Relaxed structures from a DFT study of the reaction O-H* + O-Hf(OH)3* → (O)2Hf(OH)2* + H2O (condensation; following O-H* + HfCl4 → O-HfCl3* + HCl and then O-HfCl3* + H2O → O-HfCl2(OH)* + HCl and then O-HfCl2(OH)* + H2O → O-HfCl(OH)2* + HCl and then O-HfCl(OH)2* + H2O → O-Hf(OH)3* + HCl; the grafted Hf is bonded to two O and one OH of the surface) on hydroxylated monoclinic HfO2(-111), with 2.3 terminal OH and 2.3 bridging OH per nm²

They can include metastable forms and reference structures, such as a clean host or a free molecule. Learned potentials proposed many of the starting structures, and made any amorphous part.

A slab (H12Hf37O80), relaxed in r2SCAN+rVV10 with the first 45 atoms held:
129
Lattice="11.8704 0 0 -4.9449 11.0328 0 0 0 27.5" pbc="T T F"
H 5.751 0.775 6.004
H 0.148 4.439 6
H 6.411 8.122 6.001
O 6.536 0.742 6.556
O 0.933 4.409 6.553
O 7.196 8.091 6.554
H 7.313 2.317 6.789
H 1.708 5.995 6.787
H -3.897 9.674 6.787
O 7.827 3.063 7.194
O 2.221 6.74 7.193
O -3.384 10.418 7.194
O 10.59 0.437 7.717
O 4.985 4.115 7.717
O -0.62 7.793 7.717
O 4.18 0.523 7.891
O -1.425 4.201 7.891
O 4.84 7.878 7.891
O 1.743 1.992 8.309
Hf 9.5 2.307 8.263
O 8.008 5.67 8.308
Hf 3.895 5.984 8.263
O 2.403 9.348 8.307
Hf -1.71 9.662 8.263
Hf 6.26 0.164 8.485
O 8.253 0.694 8.528
Hf 3.756 2.563 8.468
Hf 0.655 3.841 8.484
O 2.648 4.372 8.528
Hf -1.849 6.241 8.467
Hf 6.92 7.519 8.484
O -2.957 8.05 8.527
Hf 4.416 9.918 8.467
Hf 0.508 0.409 8.787
Hf 6.774 4.087 8.787
Hf 1.168 7.764 8.787
O 5.817 2.116 9.188
O 0.213 5.793 9.187
O 6.478 9.47 9.187
O -0.556 2.245 9.378
O 5.71 5.923 9.378
O 0.104 9.6 9.378
O 8.502 3.201 9.728
O 2.897 6.879 9.728
O -2.708 10.556 9.728
O 3.698 2.756 10.433
O -1.907 6.448 10.433
O 4.361 10.127 10.435
O 6.613 0.15 10.792
O 1.005 3.822 10.783
O 7.276 7.505 10.789
O 0.204 0.298 10.936
O 6.471 3.974 10.94
O 0.863 7.659 10.94
Hf 5.495 1.972 11.294
Hf -0.116 5.655 11.293
Hf 6.151 9.335 11.295
Hf -0.272 2.275 11.543
Hf 6 5.954 11.545
O 4.227 0.41 11.622
O -1.385 4.09 11.612
O 4.888 7.767 11.614
Hf 0.392 9.635 11.575
O 9.621 1.682 11.679
O 4.024 5.355 11.671
Hf 2.908 7.172 11.744
O -1.582 9.036 11.69
Hf 8.508 3.492 11.754
Hf -2.693 10.849 11.752
Hf 8.357 0.121 11.994
Hf 2.754 3.798 11.971
Hf -2.849 7.473 11.986
O 2.44 9.151 12.34
O 1.766 1.786 12.354
O 8.038 5.469 12.355
O 7.229 1.95 12.523
O 1.631 5.634 12.488
O -3.967 9.315 12.507
O 4.551 2.993 12.841
O -1.06 6.676 12.842
O 5.208 10.36 12.844
O -0.282 2.547 13.571
O 5.988 6.206 13.576
O 0.392 9.889 13.614
O 8.795 3.524 13.93
O 3.212 7.19 13.911
O 2.419 3.676 14.049
O -2.383 10.889 13.96
O -3.182 7.331 14.081
O 3.084 11.015 14.098
Hf 1.453 1.692 14.5
Hf 7.738 5.357 14.509
Hf 2.144 9.014 14.484
O -0.011 5.055 14.736
O 6.268 8.737 14.727
O 5.583 1.373 14.835
Hf 7.6 1.933 14.838
Hf 4.49 3.228 14.791
Hf 1.983 5.597 14.792
Hf -1.107 6.875 14.804
Hf -3.618 9.276 14.805
Hf 5.16 10.563 14.805
O 0.246 0.091 14.993
Hf -1.266 3.463 15.042
O 6.502 3.771 14.987
Hf 5.013 7.145 15.036
O 0.906 7.421 14.972
Hf -0.634 10.798 15.127
O 9.675 1.551 15.364
O 4.058 5.241 15.409
O -1.545 8.89 15.414
O 3.211 1.755 15.568
O -2.342 5.336 15.575
O 3.945 9.004 15.573
O 0.409 2.711 16.101
O 6.685 6.387 16.103
O 1.221 9.941 16.084
H 0.928 3.463 16.494
H 7.201 7.134 16.505
O 1.699 5.005 16.724
O 7.961 8.707 16.736
O 7.389 1.583 16.837
H 3.78 1.086 17.317
H 2.497 4.971 17.259
H -3.116 8.677 17.279
O 4.363 0.315 17.36
Hf 6.384 0.15 17.552
O 2.1 10.44 19.207
H 2.772 10.357 19.878
